Relaxed structures from a DFT study of these cases:
- the reaction Zn* + iPrOH(g) → Zn(OiPr)* + H* (on O) at a top Zn atom (originally bonded to 3 O) on bare wurtzite ZnO(10-10)
- a top Zn atom (originally bonded to 3 O) carrying 1 OiPr (the surface has 1 H on its O atoms) on bare wurtzite ZnO(10-10)

They can include metastable forms and reference structures, such as a clean host or a free molecule. Learned potentials proposed many of the starting structures, and made any amorphous part.

A slab (C3H8O65Zn64), relaxed in r2SCAN+rVV10 with the first 64 atoms held:
140
Lattice="12.232 0 0 -5.4269 10.9622 0 0 0 30" pbc="T T F"
O 2.527 0.332 6
O 8.643 0.332 6
O 4.228 3.072 6
O 10.344 3.072 6
O -0.187 5.813 6
O 5.929 5.813 6
O 1.514 8.554 6
O 7.63 8.554 6
Zn 0.992 1.289 6.344
Zn 7.108 1.289 6.344
Zn 2.693 4.03 6.344
Zn 8.809 4.03 6.344
Zn -1.722 6.77 6.344
Zn 4.394 6.77 6.344
Zn -0.02 9.511 6.344
Zn 6.096 9.511 6.344
Zn 3.892 1.382 6.815
Zn 10.008 1.382 6.815
Zn -0.522 4.123 6.815
Zn 5.593 4.123 6.815
Zn 1.179 6.863 6.815
Zn 7.295 6.863 6.815
Zn -3.236 9.604 6.815
Zn 2.88 9.604 6.815
O 5.562 0.35 6.964
O 11.678 0.35 6.964
O 1.147 3.091 6.964
O 7.263 3.091 6.964
O 2.848 5.832 6.964
O 8.964 5.832 6.964
O -1.566 8.572 6.964
O 4.55 8.572 6.964
O 3.349 1.715 8.765
O 9.465 1.715 8.765
O -1.066 4.455 8.765
O 5.05 4.455 8.765
O 0.635 7.196 8.765
O 6.751 7.196 8.765
O -3.779 9.936 8.765
O 2.336 9.936 8.765
Zn 6.102 0.01 8.878
Zn 12.218 0.01 8.878
Zn 1.687 2.75 8.878
Zn 7.803 2.75 8.878
Zn 3.389 5.491 8.878
Zn 9.505 5.491 8.878
Zn -1.026 8.231 8.878
Zn 5.09 8.231 8.878
Zn 3.021 0.02 9.675
Zn 9.136 0.02 9.675
Zn 4.722 2.76 9.675
Zn 10.838 2.76 9.675
Zn 0.307 5.501 9.675
Zn 6.423 5.501 9.675
Zn 2.008 8.242 9.675
Zn 8.124 8.242 9.675
O 0.285 1.722 9.758
O 6.401 1.722 9.758
O 1.986 4.463 9.758
O 8.102 4.463 9.758
O -2.428 7.203 9.758
O 3.688 7.203 9.758
O -0.727 9.944 9.758
O 5.389 9.944 9.758
O 2.493 0.375 11.529
O 7.579 8.548 11.528
O 8.575 0.347 11.556
Zn 0.807 1.385 11.641
Zn 6.905 1.402 11.641
O 4.201 3.064 11.593
O 10.292 3.109 11.552
Zn 2.528 4.122 11.637
O -0.213 5.822 11.564
O 5.939 5.85 11.598
Zn -1.909 6.839 11.626
Zn 4.251 6.874 11.642
O 1.504 8.57 11.564
Zn -0.161 9.618 11.609
Zn 5.929 9.608 11.638
Zn 8.608 4.151 11.655
Zn 9.967 1.402 12.426
Zn -0.531 4.111 12.449
Zn 1.196 6.849 12.425
Zn -3.217 9.585 12.359
Zn 2.91 9.595 12.441
O 11.621 0.369 12.51
Zn 3.837 1.36 12.521
Zn 5.596 4.132 12.455
O 2.862 5.825 12.546
O -1.536 8.563 12.482
O 5.528 0.34 12.564
O 1.146 3.085 12.554
O 7.251 3.077 12.572
O 8.96 5.831 12.573
Zn 7.32 6.918 12.563
O 4.564 8.563 12.582
O -3.801 9.927 14.131
O 0.629 7.228 14.342
Zn 6.105 0.065 14.43
O 9.443 1.723 14.35
O -1.086 4.453 14.36
O 5.076 4.455 14.386
Zn -1.115 8.162 14.352
O 2.305 9.938 14.36
Zn 6.791 10.929 14.412
O 3.337 1.637 14.462
Zn 1.684 2.752 14.494
Zn 7.774 2.762 14.53
Zn 3.398 5.484 14.493
Zn 9.466 5.528 14.539
O 6.864 7.274 14.494
Zn 5.154 8.232 14.536
Zn -1.213 2.634 14.949
Zn 0.459 5.409 14.946
Zn 2.225 8.11 14.918
Zn 4.863 2.658 15.003
Zn 6.606 5.46 15.008
Zn 3.873 10.88 14.956
O 0.322 1.662 15.282
O 8.115 4.442 15.343
O 2.004 4.455 15.296
O -2.394 7.206 15.325
O 3.753 7.175 15.311
O -0.784 9.947 15.285
O 5.412 9.952 15.328
Zn -2.632 10.945 15.33
O 6.405 1.689 15.357
Zn -3.903 8.372 15.385
H -0.646 9.745 16.219
O -3.389 9.816 16.726
H -5.207 10.658 17.246
H 1.985 1.347 17.663
C -4.276 10.326 17.726
H 7.183 8.363 18.164
C 1.801 0.557 18.399
C 7.634 9.206 18.696
H 2.749 0.267 18.86
H 1.154 0.978 19.171
H -3.69 8.854 19.191
H 6.923 9.538 19.456

A slab (C3H8O65Zn64), relaxed in r2SCAN+rVV10 with the first 64 atoms held:
140
Lattice="12.232 0 0 -5.4269 10.9622 0 0 0 30" pbc="T T F"
O 2.527 0.332 6
O 8.643 0.332 6
O 4.228 3.072 6
O 10.344 3.072 6
O -0.187 5.813 6
O 5.929 5.813 6
O 1.514 8.554 6
O 7.63 8.554 6
Zn 0.992 1.289 6.344
Zn 7.108 1.289 6.344
Zn 2.693 4.03 6.344
Zn 8.809 4.03 6.344
Zn -1.722 6.77 6.344
Zn 4.394 6.77 6.344
Zn -0.02 9.511 6.344
Zn 6.096 9.511 6.344
Zn 3.892 1.382 6.815
Zn 10.008 1.382 6.815
Zn -0.522 4.123 6.815
Zn 5.593 4.123 6.815
Zn 1.179 6.863 6.815
Zn 7.295 6.863 6.815
Zn -3.236 9.604 6.815
Zn 2.88 9.604 6.815
O 5.562 0.35 6.964
O 11.678 0.35 6.964
O 1.147 3.091 6.964
O 7.263 3.091 6.964
O 2.848 5.832 6.964
O 8.964 5.832 6.964
O -1.566 8.572 6.964
O 4.55 8.572 6.964
O 3.349 1.715 8.765
O 9.465 1.715 8.765
O -1.066 4.455 8.765
O 5.05 4.455 8.765
O 0.635 7.196 8.765
O 6.751 7.196 8.765
O -3.779 9.936 8.765
O 2.336 9.936 8.765
Zn 6.102 0.01 8.878
Zn 12.218 0.01 8.878
Zn 1.687 2.75 8.878
Zn 7.803 2.75 8.878
Zn 3.389 5.491 8.878
Zn 9.505 5.491 8.878
Zn -1.026 8.231 8.878
Zn 5.09 8.231 8.878
Zn 3.021 0.02 9.675
Zn 9.136 0.02 9.675
Zn 4.722 2.76 9.675
Zn 10.838 2.76 9.675
Zn 0.307 5.501 9.675
Zn 6.423 5.501 9.675
Zn 2.008 8.242 9.675
Zn 8.124 8.242 9.675
O 0.285 1.722 9.758
O 6.401 1.722 9.758
O 1.986 4.463 9.758
O 8.102 4.463 9.758
O -2.428 7.203 9.758
O 3.688 7.203 9.758
O -0.727 9.944 9.758
O 5.389 9.944 9.758
O 2.493 0.375 11.529
O 7.579 8.548 11.528
O 8.575 0.347 11.556
Zn 0.806 1.385 11.641
Zn 6.905 1.402 11.641
O 4.201 3.064 11.593
O 10.292 3.109 11.552
Zn 2.528 4.122 11.637
O -0.213 5.822 11.564
O 5.939 5.85 11.598
Zn -1.909 6.839 11.626
Zn 4.251 6.874 11.642
O 1.504 8.569 11.564
Zn -0.161 9.618 11.609
Zn 5.929 9.608 11.638
Zn 8.608 4.151 11.655
Zn 9.967 1.402 12.426
Zn -0.531 4.11 12.449
Zn 1.196 6.849 12.425
Zn -3.217 9.584 12.359
Zn 2.91 9.595 12.441
O 11.621 0.369 12.51
Zn 3.837 1.36 12.521
Zn 5.596 4.132 12.455
O 2.862 5.825 12.546
O -1.536 8.563 12.482
O 5.528 0.34 12.564
O 1.146 3.085 12.554
O 7.251 3.077 12.572
O 8.96 5.831 12.573
Zn 7.32 6.918 12.563
O 4.564 8.563 12.582
O -3.801 9.927 14.131
O 0.629 7.228 14.342
Zn 6.105 0.065 14.43
O 9.442 1.723 14.35
O -1.086 4.453 14.359
O 5.075 4.455 14.386
Zn -1.115 8.162 14.352
O 2.305 9.938 14.36
Zn 6.792 10.929 14.413
O 3.336 1.637 14.462
Zn 1.683 2.752 14.494
Zn 7.773 2.762 14.53
Zn 3.398 5.484 14.493
Zn 9.466 5.528 14.538
O 6.864 7.274 14.494
Zn 5.154 8.232 14.536
Zn -1.214 2.634 14.949
Zn 0.459 5.409 14.946
Zn 2.225 8.11 14.918
Zn 4.863 2.658 15.003
Zn 6.605 5.46 15.008
Zn 3.873 10.88 14.955
O 0.321 1.662 15.282
O 8.115 4.442 15.343
O 2.003 4.455 15.296
O -2.394 7.206 15.324
O 3.753 7.175 15.311
O -0.784 9.947 15.285
O 5.412 9.952 15.328
Zn -2.632 10.944 15.33
O 6.405 1.689 15.357
Zn -3.903 8.372 15.385
H -0.646 9.745 16.219
O -3.389 9.815 16.726
H -5.213 10.635 17.256
H 1.955 1.357 17.637
C -4.271 10.323 17.73
H 7.229 8.351 18.199
C 1.794 0.571 18.383
C 7.666 9.209 18.717
H 2.753 0.301 18.835
H 1.15 0.989 19.16
H -3.647 8.881 19.208
H 6.955 9.537 19.478

A slab (C3H8O65Zn64), relaxed in r2SCAN+rVV10 with the first 64 atoms held:
140
Lattice="12.232 0 0 -5.4269 10.9622 0 0 0 30" pbc="T T F"
O 2.527 0.332 6
O 8.643 0.332 6
O 4.228 3.072 6
O 10.344 3.072 6
O -0.187 5.813 6
O 5.929 5.813 6
O 1.514 8.554 6
O 7.63 8.554 6
Zn 0.992 1.289 6.344
Zn 7.108 1.289 6.344
Zn 2.693 4.03 6.344
Zn 8.809 4.03 6.344
Zn -1.722 6.77 6.344
Zn 4.394 6.77 6.344
Zn -0.02 9.511 6.344
Zn 6.096 9.511 6.344
Zn 3.892 1.382 6.815
Zn 10.008 1.382 6.815
Zn -0.522 4.123 6.815
Zn 5.593 4.123 6.815
Zn 1.179 6.863 6.815
Zn 7.295 6.863 6.815
Zn -3.236 9.604 6.815
Zn 2.88 9.604 6.815
O 5.562 0.35 6.964
O 11.678 0.35 6.964
O 1.147 3.091 6.964
O 7.263 3.091 6.964
O 2.848 5.832 6.964
O 8.964 5.832 6.964
O -1.566 8.572 6.964
O 4.55 8.572 6.964
O 3.349 1.715 8.765
O 9.465 1.715 8.765
O -1.066 4.455 8.765
O 5.05 4.455 8.765
O 0.635 7.196 8.765
O 6.751 7.196 8.765
O -3.779 9.936 8.765
O 2.336 9.936 8.765
Zn 6.102 0.01 8.878
Zn 12.218 0.01 8.878
Zn 1.687 2.75 8.878
Zn 7.803 2.75 8.878
Zn 3.389 5.491 8.878
Zn 9.505 5.491 8.878
Zn -1.026 8.231 8.878
Zn 5.09 8.231 8.878
Zn 3.021 0.02 9.675
Zn 9.136 0.02 9.675
Zn 4.722 2.76 9.675
Zn 10.838 2.76 9.675
Zn 0.307 5.501 9.675
Zn 6.423 5.501 9.675
Zn 2.008 8.242 9.675
Zn 8.124 8.242 9.675
O 0.285 1.722 9.758
O 6.401 1.722 9.758
O 1.986 4.463 9.758
O 8.102 4.463 9.758
O -2.428 7.203 9.758
O 3.688 7.203 9.758
O -0.727 9.944 9.758
O 5.389 9.944 9.758
O 2.503 0.373 11.529
O 7.572 8.56 11.529
O 8.586 0.357 11.553
Zn 0.819 1.381 11.643
O 4.198 3.047 11.593
O 10.297 3.116 11.556
Zn 2.531 4.105 11.639
Zn 8.61 4.144 11.638
O -0.211 5.812 11.563
O 5.922 5.838 11.593
Zn -1.888 6.842 11.611
Zn 4.233 6.87 11.637
O 1.491 8.569 11.563
Zn -0.173 9.636 11.626
Zn 5.922 9.63 11.646
Zn 6.906 1.403 11.655
Zn 9.977 1.4 12.43
Zn -0.504 4.094 12.436
Zn 1.195 6.851 12.424
Zn -3.22 9.592 12.365
Zn 2.887 9.611 12.447
O 11.636 0.379 12.529
Zn 3.855 1.335 12.548
Zn 5.585 4.114 12.452
O 2.853 5.815 12.544
Zn 7.287 6.921 12.521
O -1.553 8.543 12.486
O 5.554 0.344 12.574
O 1.156 3.074 12.574
O 7.261 3.096 12.573
O 8.948 5.853 12.554
O 4.55 8.565 12.556
O -3.787 9.95 14.141
O 9.443 1.736 14.35
O 0.608 7.194 14.343
O 5.062 4.437 14.382
O -1.082 4.48 14.353
Zn 9.447 5.442 14.413
Zn -1.002 8.345 14.355
O 2.327 9.954 14.356
Zn 0.024 0.02 14.462
Zn 6.051 0.021 14.538
O 3.331 1.595 14.474
Zn 1.709 2.699 14.527
Zn 7.772 2.766 14.532
Zn 3.395 5.483 14.488
O 6.829 7.246 14.469
Zn 5.094 8.233 14.498
Zn 0.514 5.371 14.913
Zn 2.171 8.144 14.943
Zn 3.896 10.882 14.948
Zn 4.845 2.621 15.002
Zn -1.23 2.657 14.953
Zn 6.576 5.425 15.001
O 0.291 1.708 15.328
O 6.419 1.713 15.349
O 2.034 4.421 15.308
O -2.44 7.223 15.271
O 3.709 7.184 15.294
Zn -4.143 8.447 15.34
O -0.714 9.91 15.341
O 5.439 9.935 15.287
Zn -2.427 10.772 15.346
O 8.126 4.469 15.359
H -2.177 7.154 16.197
O -3.547 9.727 16.673
H -1.413 8.603 17.793
H 3.749 0.162 17.962
H -2.824 7.548 18.133
C -3.26 9.669 18.058
H 2.119 0.852 18.182
C -2.336 8.499 18.374
C 2.783 0.034 18.467
H -4.207 9.534 18.6
H -2.075 8.466 19.434
H 2.959 0.085 19.543

A slab (C3H8O65Zn64), relaxed in r2SCAN+rVV10 with the first 64 atoms held:
140
Lattice="12.232 0 0 -5.4269 10.9622 0 0 0 30" pbc="T T F"
O 2.527 0.332 6
O 8.643 0.332 6
O 4.228 3.072 6
O 10.344 3.072 6
O -0.187 5.813 6
O 5.929 5.813 6
O 1.514 8.554 6
O 7.63 8.554 6
Zn 0.992 1.289 6.344
Zn 7.108 1.289 6.344
Zn 2.693 4.03 6.344
Zn 8.809 4.03 6.344
Zn -1.722 6.77 6.344
Zn 4.394 6.77 6.344
Zn -0.02 9.511 6.344
Zn 6.096 9.511 6.344
Zn 3.892 1.382 6.815
Zn 10.008 1.382 6.815
Zn -0.522 4.123 6.815
Zn 5.593 4.123 6.815
Zn 1.179 6.863 6.815
Zn 7.295 6.863 6.815
Zn -3.236 9.604 6.815
Zn 2.88 9.604 6.815
O 5.562 0.35 6.964
O 11.678 0.35 6.964
O 1.147 3.091 6.964
O 7.263 3.091 6.964
O 2.848 5.832 6.964
O 8.964 5.832 6.964
O -1.566 8.572 6.964
O 4.55 8.572 6.964
O 3.349 1.715 8.765
O 9.465 1.715 8.765
O -1.066 4.455 8.765
O 5.05 4.455 8.765
O 0.635 7.196 8.765
O 6.751 7.196 8.765
O -3.779 9.936 8.765
O 2.336 9.936 8.765
Zn 6.102 0.01 8.878
Zn 12.218 0.01 8.878
Zn 1.687 2.75 8.878
Zn 7.803 2.75 8.878
Zn 3.389 5.491 8.878
Zn 9.505 5.491 8.878
Zn -1.026 8.231 8.878
Zn 5.09 8.231 8.878
Zn 3.021 0.02 9.675
Zn 9.136 0.02 9.675
Zn 4.722 2.76 9.675
Zn 10.838 2.76 9.675
Zn 0.307 5.501 9.675
Zn 6.423 5.501 9.675
Zn 2.008 8.242 9.675
Zn 8.124 8.242 9.675
O 0.285 1.722 9.758
O 6.401 1.722 9.758
O 1.986 4.463 9.758
O 8.102 4.463 9.758
O -2.428 7.203 9.758
O 3.688 7.203 9.758
O -0.727 9.944 9.758
O 5.389 9.944 9.758
O 5.874 5.821 11.53
O 7.607 8.594 11.53
O 2.497 0.305 11.594
O 8.596 0.377 11.556
Zn 0.83 1.364 11.639
Zn 6.91 1.404 11.638
O 4.221 3.097 11.592
O 10.32 3.072 11.563
Zn 2.531 4.129 11.637
Zn 8.644 4.103 11.611
O -0.211 5.828 11.563
Zn -1.876 6.894 11.627
Zn 4.221 6.889 11.646
O 1.457 8.577 11.552
Zn 5.924 9.602 11.642
Zn -0.223 9.623 11.655
Zn 10.029 1.352 12.435
Zn -0.504 4.109 12.424
Zn 1.186 6.869 12.447
Zn 7.311 6.854 12.371
Zn 2.847 9.623 12.428
Zn 3.884 1.373 12.452
O 1.154 3.073 12.544
Zn 5.585 4.18 12.518
O 8.976 5.801 12.493
O 4.505 8.602 12.525
O 11.688 0.332 12.574
O 5.56 0.355 12.571
O 7.247 3.113 12.553
O 2.85 5.824 12.555
O -1.575 8.565 12.574
Zn -3.274 9.556 12.551
O 6.743 7.224 14.146
O -1.089 4.449 14.343
O 2.314 9.959 14.348
O 3.367 1.696 14.383
O 9.454 1.74 14.351
Zn 7.75 2.698 14.409
Zn -2.699 5.597 14.36
O 0.627 7.214 14.355
Zn 6.069 0.026 14.529
Zn 1.699 2.742 14.49
O 5.129 4.505 14.465
Zn 3.392 5.492 14.499
Zn -1.076 8.243 14.538
Zn 5.121 8.247 14.457
O -3.794 9.811 14.479
Zn 6.815 10.915 14.527
Zn -1.177 2.624 14.91
Zn 0.469 5.406 14.945
Zn 2.194 8.144 14.95
Zn 4.88 2.685 15.003
Zn -2.283 10.843 15.003
Zn 3.87 10.881 14.954
O 0.341 1.674 15.306
O 2.007 4.444 15.293
O 8.098 4.473 15.281
Zn 6.389 5.707 15.327
O -2.407 7.164 15.342
O 3.738 7.194 15.286
O -0.708 9.935 15.348
O 5.392 9.932 15.327
O 6.43 1.727 15.358
Zn 8.114 8.022 15.357
H 8.358 4.383 16.206
O 7.034 6.939 16.683
H 8.423 6.005 17.898
C 7.486 6.588 17.978
H 6.248 4.815 18.098
H -3.677 8.439 18.219
C 6.426 5.74 18.66
H 5.486 6.294 18.707
C 7.793 7.859 18.748
H 6.889 8.467 18.834
H 6.725 5.459 19.672
H 8.171 7.639 19.748
